Relaxed structures from a DFT study of W substituting for Cu at the Σ5 (310)[001] symmetric tilt grain boundary in θ-CuAl2

They can include metastable forms and reference structures, such as a clean host or a free molecule. Learned potentials proposed many of the starting structures, and made any amorphous part.

A slab (112 Al, 55 Cu and 1 W atoms), relaxed in r2SCAN with the first 28 atoms held:
168
Lattice="9.5995 0 0 -2.3999 9.4891 0 0 0 38.23" pbc="T T F"
Cu -1.171 4.779 16.171
Cu 1.175 4.779 16.171
Cu 3.628 4.779 16.171
Cu 5.974 4.779 16.171
Al 2.402 2.585 16.505
Al 7.201 2.585 16.505
Al 0.002 8.845 16.641
Al 4.801 8.845 16.641
Al 0.002 6.408 18.136
Al 4.801 6.408 18.136
Cu 1.198 1.093 18.152
Cu 3.605 1.093 18.152
Cu 5.998 1.093 18.152
Cu 8.405 1.093 18.152
Al 0.002 3.423 18.158
Al 4.801 3.423 18.158
Al 2.402 5.254 18.166
Al 7.201 5.254 18.166
Al 2.402 8.339 18.163
Al 7.201 8.339 18.163
Al 0.002 8.835 19.67
Al 4.801 8.835 19.67
Al 2.402 2.576 19.808
Al 7.201 2.576 19.808
Cu -1.171 4.767 20.154
Cu 1.176 4.767 20.154
Cu 3.628 4.767 20.154
Cu 5.975 4.767 20.154
Al 7.192 0.053 6.494
Al 2.375 0.496 6.501
W 1.236 4.806 6.491
Al -0.032 7.095 6.526
Al 4.734 6.87 6.55
Cu 3.657 4.725 6.793
Cu 6.001 4.723 6.829
Cu 8.378 4.76 6.789
Al 0.072 2.537 7.026
Al 4.736 2.567 7.13
Al 7.279 8.802 7.106
Al 2.308 8.858 7.057
Al 2.361 6.388 8.245
Al 7.205 3.173 8.32
Al 7.195 6.375 8.27
Al 2.318 3.275 8.365
Cu 5.996 0.96 8.605
Cu 8.395 0.978 8.565
Cu 1.192 0.994 8.707
Cu 3.583 1.021 8.695
Al 0.108 5.048 8.885
Al 4.793 8.217 8.94
Al 4.797 5.058 9.038
Al -0.007 8.302 8.983
Al -0.013 2.63 10.172
Al 4.805 2.608 10.174
Al 2.412 8.933 10.281
Al 7.181 8.923 10.273
Cu -1.178 6.67 10.495
Cu 1.206 6.706 10.54
Cu 3.591 6.692 10.524
Cu 6.016 6.694 10.532
Al 7.218 4.447 10.734
Al 2.402 4.454 10.791
Al 2.397 1.225 10.922
Al 7.205 1.226 10.86
Al -0.001 5.141 12.147
Al 4.813 5.143 12.15
Al 0.009 8.303 12.118
Al 4.807 8.32 12.097
Cu 1.202 2.893 12.426
Cu 3.603 2.892 12.409
Cu 6.009 2.893 12.396
Cu 8.402 2.888 12.395
Al 0.003 0.639 12.68
Al 4.807 0.645 12.693
Al 2.413 6.977 12.768
Al 7.212 6.972 12.755
Al 2.4 4.543 13.947
Al 7.203 4.543 13.938
Al 2.402 1.35 14.068
Al 7.207 1.356 14.06
Cu -1.195 8.599 14.359
Cu 1.201 8.598 14.372
Cu 3.607 8.604 14.356
Cu 6 8.603 14.363
Al 0 6.342 14.548
Al 4.799 6.343 14.541
Al 0 3.153 14.635
Al 4.802 3.153 14.628
Al 0.001 0.766 15.91
Al 4.798 0.769 15.908
Al 2.404 6.984 15.891
Al 7.198 6.985 15.89
Al 0 0.749 20.407
Al 4.799 0.748 20.407
Al 2.402 6.972 20.433
Al 7.2 6.971 20.433
Al 0.005 3.139 21.676
Al 4.805 3.138 21.676
Al 0.002 6.32 21.791
Al 4.801 6.321 21.791
Cu -1.194 8.579 21.955
Cu 1.199 8.579 21.956
Cu 3.606 8.581 21.955
Cu 5.999 8.58 21.956
Al 2.403 1.325 22.243
Al 7.203 1.327 22.243
Al 2.401 4.53 22.381
Al 7.201 4.53 22.381
Al 0.004 0.617 23.629
Al 4.804 0.616 23.63
Al 2.409 6.954 23.564
Al 7.208 6.954 23.565
Cu 1.207 2.859 23.893
Cu 3.604 2.862 23.892
Cu 6.007 2.859 23.892
Cu 8.404 2.863 23.893
Al 0.007 5.107 24.182
Al 4.806 5.106 24.183
Al 0.005 8.298 24.217
Al 4.804 8.297 24.217
Al 2.411 1.218 25.433
Al 7.21 1.218 25.432
Al 2.408 4.424 25.535
Al 7.207 4.425 25.534
Cu -1.189 6.674 25.812
Cu 1.209 6.673 25.808
Cu 3.611 6.674 25.812
Cu 6.009 6.674 25.809
Al 2.41 8.913 26.049
Al 7.211 8.913 26.049
Al 0.009 2.602 26.123
Al 4.809 2.602 26.122
Al 0.012 5.013 27.338
Al 4.812 5.012 27.338
Al 0.015 8.229 27.448
Al 4.815 8.228 27.45
Cu 1.217 0.976 27.671
Cu 3.609 0.976 27.67
Cu 6.017 0.976 27.67
Cu 8.408 0.976 27.669
Al 2.409 3.21 27.943
Al 7.209 3.211 27.942
Al 2.408 6.375 28.046
Al 7.208 6.376 28.046
Al 0.009 2.525 29.246
Al 4.809 2.525 29.245
Al 2.417 8.835 29.19
Al 7.216 8.836 29.19
Cu -1.185 4.747 29.588
Cu 1.205 4.747 29.587
Cu 3.615 4.747 29.587
Cu 6.005 4.747 29.587
Al 2.413 0.63 29.931
Al 7.214 0.629 29.93
Al 0.011 6.981 29.862
Al 4.809 6.982 29.863
Al 2.41 6.386 31.028
Al 7.21 6.388 31.026
Al 2.414 3.049 31.088
Al 7.214 3.049 31.087
Cu -1.198 8.519 31.419
Cu 1.223 8.519 31.418
Cu 3.602 8.518 31.419
Cu 6.022 8.519 31.419
Al 0.013 1.197 31.632
Al 4.814 1.197 31.63
Al 0.015 3.912 31.703
Al 4.815 3.912 31.702

A slab (112 Al, 55 Cu and 1 W atoms), relaxed in r2SCAN with the first 28 atoms held:
168
Lattice="9.5995 0 0 -2.3999 9.4891 0 0 0 38.23" pbc="T T F"
Cu -1.171 4.779 16.171
Cu 1.175 4.779 16.171
Cu 3.628 4.779 16.171
Cu 5.974 4.779 16.171
Al 2.402 2.585 16.505
Al 7.201 2.585 16.505
Al 0.002 8.845 16.641
Al 4.801 8.845 16.641
Al 0.002 6.408 18.136
Al 4.801 6.408 18.136
Cu 1.198 1.093 18.152
Cu 3.605 1.093 18.152
Cu 5.998 1.093 18.152
Cu 8.405 1.093 18.152
Al 0.002 3.423 18.158
Al 4.801 3.423 18.158
Al 2.402 5.254 18.166
Al 7.201 5.254 18.166
Al 2.402 8.339 18.163
Al 7.201 8.339 18.163
Al 0.002 8.835 19.67
Al 4.801 8.835 19.67
Al 2.402 2.576 19.808
Al 7.201 2.576 19.808
Cu -1.171 4.767 20.154
Cu 1.176 4.767 20.154
Cu 3.628 4.767 20.154
Cu 5.975 4.767 20.154
Al 2.408 0.097 6.522
Al 7.193 0.118 6.532
Al -0.005 6.9 6.605
Al 4.792 6.894 6.648
Cu 1.172 4.74 6.835
Cu 8.377 4.747 6.775
Cu 5.911 4.762 6.806
Al 0.003 2.622 7.194
Al 4.77 2.681 7.242
Al 2.41 8.694 7.161
Al 7.195 8.758 7.15
Al 7.183 3.22 8.338
Al 2.398 6.267 8.321
Al 7.185 6.332 8.292
Al 2.392 3.245 8.364
Cu 1.2 0.962 8.632
Cu 3.589 0.979 8.602
Cu 5.999 0.957 8.626
Cu 8.392 0.996 8.63
Al -0.021 5.061 9.036
Al 4.763 5.063 8.979
Al -0.007 8.236 8.978
Al 4.809 8.26 9.007
Al 0.006 2.609 10.166
Al 4.8 2.596 10.155
Al 2.396 8.917 10.271
Al 7.198 8.928 10.282
Cu 6 6.689 10.549
Cu -1.21 6.698 10.562
Cu 1.195 6.698 10.562
Cu 3.596 6.686 10.556
Al 7.208 4.446 10.752
Al 2.391 4.457 10.778
Al 2.399 1.227 10.869
Al 7.208 1.217 10.876
Al 4.801 5.118 12.136
Al 0 8.325 12.119
Al 4.802 8.316 12.119
Al -0.009 5.125 12.153
Cu 1.201 2.881 12.407
Cu 3.6 2.878 12.393
Cu 6.004 2.878 12.386
Cu 8.4 2.878 12.405
Al 0.001 0.635 12.696
Al 4.799 0.628 12.679
Al 2.398 6.974 12.784
Al 7.201 6.976 12.784
Al 2.396 4.533 13.942
Al 7.198 4.533 13.942
Al 2.403 1.349 14.064
Al 7.198 1.349 14.068
Cu -1.198 8.599 14.372
Cu 1.198 8.602 14.371
Cu 3.602 8.6 14.369
Cu 5.996 8.597 14.37
Al -0.001 6.339 14.544
Al 4.799 6.335 14.532
Al 0 3.152 14.631
Al 4.801 3.158 14.62
Al -0.006 0.768 15.909
Al 4.798 0.773 15.905
Al 2.399 6.985 15.894
Al 7.196 6.982 15.895
Al -0.003 0.754 20.402
Al 4.803 0.758 20.408
Al 2.404 6.978 20.435
Al 7.2 6.977 20.431
Al 0.004 3.139 21.675
Al 4.807 3.143 21.688
Al 0.003 6.33 21.78
Al 4.803 6.33 21.781
Cu -1.19 8.592 21.948
Cu 1.202 8.595 21.959
Cu 3.607 8.59 21.96
Cu 6.003 8.587 21.958
Al 2.41 1.336 22.246
Al 7.205 1.335 22.24
Al 2.403 4.534 22.377
Al 7.201 4.534 22.381
Al 2.411 6.957 23.546
Al 7.211 6.966 23.548
Al 0.012 0.622 23.629
Al 4.807 0.623 23.642
Cu 1.207 2.862 23.886
Cu 3.606 2.87 23.907
Cu 6.016 2.864 23.903
Cu 8.416 2.868 23.89
Al 0.013 5.121 24.162
Al 4.811 5.124 24.168
Al 0.011 8.326 24.214
Al 4.807 8.318 24.214
Al 7.223 1.229 25.449
Al 2.414 1.242 25.461
Al 2.388 4.461 25.482
Al 7.233 4.47 25.485
Cu -1.183 6.703 25.781
Cu 1.211 6.696 25.768
Cu 3.615 6.694 25.795
Cu 6.015 6.708 25.798
Al 0.018 2.599 26.125
Al 4.822 2.619 26.09
Al 2.419 8.928 26.078
Al 7.208 8.94 26.055
Al 4.838 5.109 27.304
Al 0.009 5.057 27.356
Al 0.019 8.267 27.369
Al 4.818 8.228 27.466
Cu 1.219 0.977 27.702
Cu 3.611 1.009 27.745
Cu 6.012 0.999 27.714
Cu 8.422 0.982 27.684
Al 2.308 3.26 27.857
Al 7.355 3.29 27.852
Al 2.362 6.341 27.988
Al 7.258 6.433 28.023
Al 4.85 2.897 28.797
Al 2.364 8.723 29.161
Al 7.227 8.825 29.264
Al 0.034 2.459 29.361
Cu 3.604 4.824 29.538
Cu 1.219 4.689 29.625
Cu 6.04 4.872 29.552
Cu -1.171 4.708 29.705
Al -0.011 7.001 29.67
Al 7.234 0.501 29.83
Al 4.8 6.99 29.939
Al 2.344 0.593 29.99
W 4.811 1.332 30.748
Al 7.012 3.037 30.923
Al 7.179 6.437 31.042
Al 2.679 3.031 31.057
Al 2.398 6.335 31.066
Cu 3.545 8.458 31.423
Cu -1.218 8.489 31.517
Cu 1.186 8.483 31.454
Cu 5.971 8.57 31.568
Al -0.039 1.216 31.785
Al 0.109 3.872 31.838
Al -0.014 6.473 32.37
Al 6.832 0.93 32.471

A slab (112 Al and 56 Cu atoms), relaxed in r2SCAN with the first 28 atoms held:
168
Lattice="9.5995 0 0 -2.3999 9.4891 0 0 0 38.23" pbc="T T F"
Cu -1.171 4.779 16.171
Cu 1.175 4.779 16.171
Cu 3.628 4.779 16.171
Cu 5.974 4.779 16.171
Al 2.402 2.585 16.505
Al 7.201 2.585 16.505
Al 0.002 8.845 16.641
Al 4.801 8.845 16.641
Al 0.002 6.408 18.136
Al 4.801 6.408 18.136
Cu 1.198 1.093 18.152
Cu 3.605 1.093 18.152
Cu 5.998 1.093 18.152
Cu 8.405 1.093 18.152
Al 0.002 3.423 18.158
Al 4.801 3.423 18.158
Al 2.402 5.254 18.166
Al 7.201 5.254 18.166
Al 2.402 8.339 18.163
Al 7.201 8.339 18.163
Al 0.002 8.835 19.67
Al 4.801 8.835 19.67
Al 2.402 2.576 19.808
Al 7.201 2.576 19.808
Cu -1.171 4.767 20.154
Cu 1.176 4.767 20.154
Cu 3.628 4.767 20.154
Cu 5.975 4.767 20.154
Al 2.409 0.098 6.523
Al 7.194 0.117 6.534
Al -0.007 6.902 6.607
Al 4.789 6.894 6.653
Cu 1.174 4.742 6.835
Cu 8.377 4.748 6.776
Cu 5.913 4.764 6.808
Al 0.004 2.624 7.196
Al 4.77 2.684 7.247
Al 2.411 8.695 7.163
Al 7.196 8.758 7.152
Al 7.185 3.221 8.339
Al 2.398 6.268 8.322
Al 7.187 6.333 8.293
Al 2.392 3.247 8.366
Cu 1.2 0.964 8.632
Cu 3.59 0.981 8.602
Cu 6 0.96 8.625
Cu 8.393 0.997 8.631
Al -0.02 5.062 9.037
Al 4.764 5.065 8.98
Al -0.006 8.238 8.98
Al 4.811 8.263 9.009
Al 0.007 2.61 10.167
Al 4.801 2.597 10.156
Al 2.397 8.918 10.271
Al 7.199 8.93 10.283
Cu -1.209 6.698 10.564
Cu 1.197 6.699 10.562
Cu 3.598 6.688 10.556
Cu 6.001 6.69 10.55
Al 7.209 4.446 10.752
Al 2.392 4.458 10.781
Al 2.4 1.229 10.869
Al 7.209 1.219 10.876
Al 4.802 5.119 12.138
Al 0.001 8.327 12.118
Al 4.802 8.317 12.119
Al -0.008 5.127 12.155
Cu 1.202 2.882 12.408
Cu 3.601 2.879 12.393
Cu 6.005 2.879 12.387
Cu 8.402 2.879 12.405
Al 0.003 0.637 12.697
Al 4.802 0.63 12.68
Al 2.399 6.975 12.783
Al 7.202 6.976 12.785
Al 2.398 4.534 13.942
Al 7.198 4.534 13.943
Al 2.405 1.35 14.064
Al 7.201 1.349 14.067
Cu -1.196 8.601 14.372
Cu 1.199 8.602 14.369
Cu 3.603 8.601 14.37
Cu 5.998 8.597 14.371
Al -0.001 6.34 14.545
Al 4.799 6.336 14.534
Al 0.001 3.152 14.631
Al 4.802 3.158 14.62
Al -0.005 0.769 15.91
Al 4.798 0.774 15.906
Al 2.398 6.985 15.895
Al 7.198 6.982 15.895
Al -0.004 0.755 20.405
Al 4.802 0.759 20.407
Al 2.402 6.973 20.436
Al 7.2 6.974 20.435
Al 0.004 3.141 21.683
Al 4.803 3.145 21.687
Al 0.001 6.328 21.781
Al 4.8 6.325 21.787
Cu -1.194 8.589 21.949
Cu 3.607 8.588 21.949
Cu 1.2 8.591 21.951
Cu 6.001 8.584 21.958
Al 2.405 1.336 22.244
Al 7.205 1.335 22.245
Al 2.403 4.535 22.381
Al 7.201 4.529 22.382
Al 2.411 6.961 23.547
Al 0.008 0.621 23.63
Al 4.803 0.629 23.616
Al 7.208 6.952 23.552
Cu 1.205 2.864 23.902
Cu 3.606 2.872 23.904
Cu 6.01 2.864 23.9
Cu 8.407 2.865 23.904
Al 0.005 5.112 24.166
Al 4.812 5.112 24.177
Al 0.006 8.298 24.206
Al 4.808 8.302 24.208
Al 2.41 1.223 25.427
Al 7.209 1.219 25.431
Al 2.41 4.444 25.519
Al 7.215 4.424 25.543
Cu -1.194 6.669 25.79
Cu 1.215 6.678 25.778
Cu 3.618 6.689 25.799
Cu 6.009 6.676 25.803
Al 2.419 8.923 26.039
Al 7.194 8.914 26.046
Al 0.009 2.619 26.147
Al 4.811 2.623 26.135
Al 0.01 5.044 27.35
Al 0.015 8.27 27.347
Al 4.836 5.04 27.353
Al 4.807 8.224 27.465
Cu 1.21 0.975 27.673
Cu 3.602 0.998 27.682
Cu 6 0.986 27.657
Cu 8.41 0.982 27.671
Al 2.427 3.226 27.907
Al 7.236 3.224 27.971
Al 2.396 6.374 28.008
Al 7.217 6.374 28.034
Al 2.332 8.822 29.188
Al 7.168 8.811 29.213
Al 0.046 2.499 29.315
Al 4.831 2.602 29.265
Cu 1.227 4.717 29.559
Cu 3.63 4.783 29.552
Cu 6.027 4.769 29.608
Al -0.041 7.026 29.637
Cu -1.153 4.753 29.688
Al 7.17 0.632 29.815
Al 2.333 0.577 29.935
Al 4.757 6.993 29.889
Al 2.611 3.024 30.987
Al 2.372 6.343 31.019
Al 7.119 6.454 31.011
Al 7.216 3.105 31.063
Cu 4.479 1.156 31.228
Cu 1.106 8.394 31.434
Cu 3.482 8.526 31.387
Cu -1.287 8.519 31.486
Cu 5.9 8.62 31.494
Al -0.091 1.262 31.728
Al 0.229 3.928 31.848
Al -0.096 6.471 32.354
Al 6.751 0.984 32.471

A slab (112 Al, 55 Cu and 1 W atoms), relaxed in r2SCAN with the first 28 atoms held:
168
Lattice="9.5995 0 0 -2.3999 9.4891 0 0 0 38.23" pbc="T T F"
Cu -1.171 4.779 16.171
Cu 1.175 4.779 16.171
Cu 3.628 4.779 16.171
Cu 5.974 4.779 16.171
Al 2.402 2.585 16.505
Al 7.201 2.585 16.505
Al 0.002 8.845 16.641
Al 4.801 8.845 16.641
Al 0.002 6.408 18.136
Al 4.801 6.408 18.136
Cu 1.198 1.093 18.152
Cu 3.605 1.093 18.152
Cu 5.998 1.093 18.152
Cu 8.405 1.093 18.152
Al 0.002 3.423 18.158
Al 4.801 3.423 18.158
Al 2.402 5.254 18.166
Al 7.201 5.254 18.166
Al 2.402 8.339 18.163
Al 7.201 8.339 18.163
Al 0.002 8.835 19.67
Al 4.801 8.835 19.67
Al 2.402 2.576 19.808
Al 7.201 2.576 19.808
Cu -1.171 4.767 20.154
Cu 1.176 4.767 20.154
Cu 3.628 4.767 20.154
Cu 5.975 4.767 20.154
Al 2.415 0.143 6.52
Al 7.215 0.144 6.518
Al 0.017 6.918 6.595
Al 4.819 6.919 6.592
Cu -1.173 4.751 6.794
Cu 1.208 4.75 6.792
Cu 3.627 4.752 6.794
Cu 6.008 4.751 6.792
Al 2.417 8.765 7.142
Al 7.215 8.764 7.142
Al 0.015 2.619 7.187
Al 4.815 2.62 7.187
Al 2.414 3.216 8.35
Al 2.418 6.344 8.289
Al 7.218 6.343 8.289
Al 7.214 3.216 8.35
Cu 1.218 0.98 8.63
Cu 3.608 0.98 8.628
Cu 6.017 0.981 8.63
Cu 8.408 0.98 8.629
Al 0.021 5.067 9.024
Al 4.821 5.066 9.024
Al 0.014 8.25 8.979
Al 4.814 8.25 8.978
Al 0.006 2.605 10.168
Al 4.805 2.604 10.168
Al 2.414 8.932 10.277
Al 7.213 8.933 10.279
Cu -1.187 6.699 10.549
Cu 1.22 6.7 10.549
Cu 3.613 6.698 10.547
Cu 6.02 6.7 10.55
Al 2.415 4.451 10.759
Al 7.214 4.452 10.761
Al 2.409 1.226 10.882
Al 7.209 1.225 10.882
Al 0.011 5.127 12.142
Al 4.809 5.127 12.142
Al 0.01 8.324 12.117
Al 4.81 8.325 12.117
Cu 1.207 2.885 12.4
Cu 3.603 2.886 12.405
Cu 6.007 2.886 12.4
Cu 8.403 2.886 12.404
Al 0.004 0.638 12.692
Al 4.804 0.638 12.689
Al 2.413 6.975 12.779
Al 7.213 6.974 12.78
Al 2.4 4.54 13.942
Al 7.2 4.539 13.943
Al 2.403 1.35 14.065
Al 7.203 1.35 14.065
Cu -1.193 8.602 14.37
Cu 1.201 8.6 14.37
Cu 3.606 8.602 14.37
Cu 6.001 8.6 14.37
Al 0.003 6.339 14.539
Al 4.803 6.339 14.539
Al 0.003 3.155 14.627
Al 4.804 3.157 14.626
Al 0 0.771 15.909
Al 4.801 0.772 15.907
Al 2.402 6.983 15.892
Al 7.202 6.985 15.895
Al 0.001 0.755 20.404
Al 4.801 0.758 20.405
Al 2.399 6.973 20.434
Al 7.203 6.976 20.434
Al -0.001 3.133 21.681
Al 4.805 3.143 21.686
Al 0 6.328 21.783
Al 4.803 6.331 21.774
Cu 3.603 8.59 21.944
Cu -1.193 8.59 21.96
Cu 1.197 8.593 21.955
Cu 5.996 8.589 21.952
Al 2.398 1.337 22.238
Al 7.195 1.331 22.251
Al 2.397 4.521 22.373
Al 7.195 4.528 22.383
Al 2.397 6.96 23.531
Al 7.209 6.961 23.544
Al 0.005 0.619 23.634
Al 4.8 0.617 23.634
Cu 1.198 2.857 23.896
Cu 3.596 2.853 23.901
Cu 5.998 2.858 23.907
Cu 8.395 2.86 23.905
Al -0.006 5.109 24.165
Al 4.801 5.101 24.152
Al -0.004 8.324 24.22
Al 4.806 8.314 24.198
Al 7.197 1.208 25.437
Al 2.396 1.221 25.48
Al 7.194 4.424 25.535
Al 2.396 4.472 25.457
Cu 3.613 6.69 25.744
Cu -1.197 6.677 25.8
Cu 1.203 6.698 25.771
Cu 6.001 6.677 25.768
Al 0.004 2.575 26.132
Al 4.79 2.571 26.139
Al 2.391 8.922 26.069
Al 7.212 8.92 26.075
Al 0.036 5.031 27.3
Al 4.795 5.028 27.303
Al 0.022 8.132 27.449
Al 4.784 8.192 27.431
Cu 6.004 0.95 27.678
Cu 8.376 0.963 27.668
Cu 1.202 0.935 27.776
Cu 3.585 0.963 27.764
Al 2.413 3.263 27.802
Al 7.177 3.227 27.897
Al 2.458 6.328 27.963
Al 7.162 6.341 27.98
Al -0.053 2.635 29.115
Al 2.524 8.722 29.178
Al 7.012 8.729 29.156
Al 4.921 2.497 29.275
Cu -1.182 4.829 29.511
Cu 1.273 4.809 29.533
Cu 5.964 4.762 29.536
Al -0.015 9.381 29.781
Al 3.619 4.66 29.934
Al 7.144 0.748 30.025
Al 4.687 7.056 29.971
Al 0.1 6.794 30.182
W 2.387 2.345 30.277
Al 7.294 3.196 31.005
Al 7.093 6.388 30.958
Al 0.085 1.155 31.423
Cu 5.955 8.573 31.431
Al 4.405 1.144 31.509
Cu 3.5 8.649 31.477
Al 0.193 3.879 31.572
Cu -1.289 8.379 31.572
Al 2.472 6.363 31.689
Cu 1.161 8.373 31.689
Al 2.701 3.876 32.313

A slab (112 Al and 56 Cu atoms), relaxed in r2SCAN with the first 28 atoms held:
168
Lattice="9.5995 0 0 -2.3999 9.4891 0 0 0 38.23" pbc="T T F"
Cu -1.171 4.779 16.171
Cu 1.175 4.779 16.171
Cu 3.628 4.779 16.171
Cu 5.974 4.779 16.171
Al 2.402 2.585 16.505
Al 7.201 2.585 16.505
Al 0.002 8.845 16.641
Al 4.801 8.845 16.641
Al 0.002 6.408 18.136
Al 4.801 6.408 18.136
Cu 1.198 1.093 18.152
Cu 3.605 1.093 18.152
Cu 5.998 1.093 18.152
Cu 8.405 1.093 18.152
Al 0.002 3.423 18.158
Al 4.801 3.423 18.158
Al 2.402 5.254 18.166
Al 7.201 5.254 18.166
Al 2.402 8.339 18.163
Al 7.201 8.339 18.163
Al 0.002 8.835 19.67
Al 4.801 8.835 19.67
Al 2.402 2.576 19.808
Al 7.201 2.576 19.808
Cu -1.171 4.767 20.154
Cu 1.176 4.767 20.154
Cu 3.628 4.767 20.154
Cu 5.975 4.767 20.154
Al 2.418 0.14 6.519
Al 7.217 0.142 6.518
Al 0.019 6.915 6.593
Al 4.82 6.916 6.591
Cu -1.171 4.748 6.793
Cu 1.209 4.747 6.791
Cu 3.629 4.749 6.793
Cu 6.009 4.748 6.791
Al 2.42 8.761 7.139
Al 7.218 8.762 7.139
Al 0.017 2.616 7.184
Al 4.817 2.616 7.185
Al 2.415 3.213 8.348
Al 7.215 3.213 8.35
Al 2.419 6.341 8.289
Al 7.219 6.342 8.288
Cu 1.22 0.978 8.629
Cu 3.61 0.977 8.627
Cu 6.019 0.978 8.63
Cu 8.41 0.978 8.628
Al 0.023 5.064 9.024
Al 4.822 5.063 9.023
Al 0.016 8.247 8.978
Al 4.816 8.247 8.977
Al 0.009 2.602 10.168
Al 4.807 2.602 10.167
Al 2.416 8.93 10.278
Al 7.215 8.93 10.277
Cu -1.185 6.696 10.548
Cu 1.222 6.698 10.549
Cu 3.615 6.696 10.547
Cu 6.021 6.698 10.549
Al 2.416 4.449 10.758
Al 7.216 4.45 10.76
Al 2.41 1.224 10.88
Al 7.211 1.224 10.88
Al 0.013 5.126 12.143
Al 4.811 5.126 12.142
Al 0.012 8.323 12.116
Al 4.811 8.323 12.116
Cu 1.209 2.884 12.401
Cu 3.605 2.884 12.403
Cu 6.009 2.884 12.401
Cu 8.405 2.885 12.404
Al 0.006 0.637 12.689
Al 4.806 0.637 12.69
Al 2.414 6.974 12.779
Al 7.214 6.974 12.779
Al 2.401 4.54 13.942
Al 7.201 4.539 13.943
Al 2.405 1.349 14.065
Al 7.205 1.349 14.066
Cu -1.192 8.601 14.37
Cu 1.202 8.6 14.37
Cu 3.608 8.601 14.369
Cu 6.002 8.599 14.369
Al 0.003 6.338 14.54
Al 4.803 6.338 14.538
Al 0.004 3.156 14.627
Al 4.805 3.156 14.626
Al 0 0.771 15.908
Al 4.801 0.77 15.908
Al 2.405 6.983 15.892
Al 7.201 6.984 15.893
Al 0 0.754 20.406
Al 4.803 0.76 20.406
Al 2.402 6.974 20.432
Al 7.199 6.973 20.433
Al 0 3.138 21.68
Al 4.805 3.145 21.687
Al 0 6.33 21.784
Al 4.8 6.327 21.78
Cu 1.198 8.591 21.947
Cu 5.995 8.583 21.948
Cu -1.196 8.584 21.954
Cu 3.602 8.592 21.955
Al 2.397 1.333 22.243
Al 7.193 1.333 22.242
Al 2.4 4.527 22.375
Al 7.195 4.525 22.385
Al 2.404 6.961 23.54
Al -0.001 0.619 23.619
Al 4.797 0.617 23.636
Al 7.206 6.961 23.552
Cu 1.195 2.858 23.892
Cu 3.596 2.862 23.902
Cu 5.997 2.858 23.912
Cu 8.392 2.856 23.899
Al -0.016 5.112 24.168
Al 4.806 5.113 24.162
Al -0.003 8.314 24.205
Al 4.806 8.306 24.208
Al 2.406 1.224 25.444
Al 7.191 1.212 25.449
Al 2.389 4.493 25.429
Al 7.201 4.427 25.535
Cu -1.194 6.683 25.814
Cu 1.197 6.707 25.775
Cu 3.61 6.683 25.777
Cu 6.006 6.675 25.787
Al 7.195 8.916 26.036
Al -0.011 2.591 26.125
Al 4.796 2.604 26.148
Al 2.415 8.915 26.073
Al 0.026 5.035 27.308
Al 4.8 5.045 27.349
Al 4.793 8.202 27.445
Al 0.025 8.196 27.461
Cu 1.212 0.97 27.683
Cu 3.615 0.999 27.701
Cu 5.995 0.964 27.721
Cu 8.388 0.957 27.666
Al 2.411 3.274 27.75
Al 7.124 3.215 27.913
Al 2.437 6.369 28.001
Al 7.176 6.353 28.024
Al -0.068 2.617 29.112
Al 2.492 8.753 29.225
Al 7.184 8.774 29.16
Cu -1.178 4.813 29.542
Cu 1.274 4.785 29.522
Al 4.891 2.255 29.61
Cu 5.974 4.693 29.592
Al 2.458 0.215 29.771
Al 7.239 0.636 29.948
Al 4.815 6.992 29.904
Al 3.643 4.611 29.965
Al 0.135 6.933 29.978
Cu 2.24 2.566 30.168
Al 7.327 3.076 30.957
Al 7.228 6.441 30.965
Cu 3.639 8.495 31.43
Cu 6.071 8.565 31.397
Al 0.122 1.257 31.502
Cu 1.301 8.479 31.522
Al 0.112 3.992 31.614
Al 2.371 6.278 31.57
Cu -1.14 8.55 31.57
Al 2.892 1.134 32.282
Al 2.596 3.761 32.438
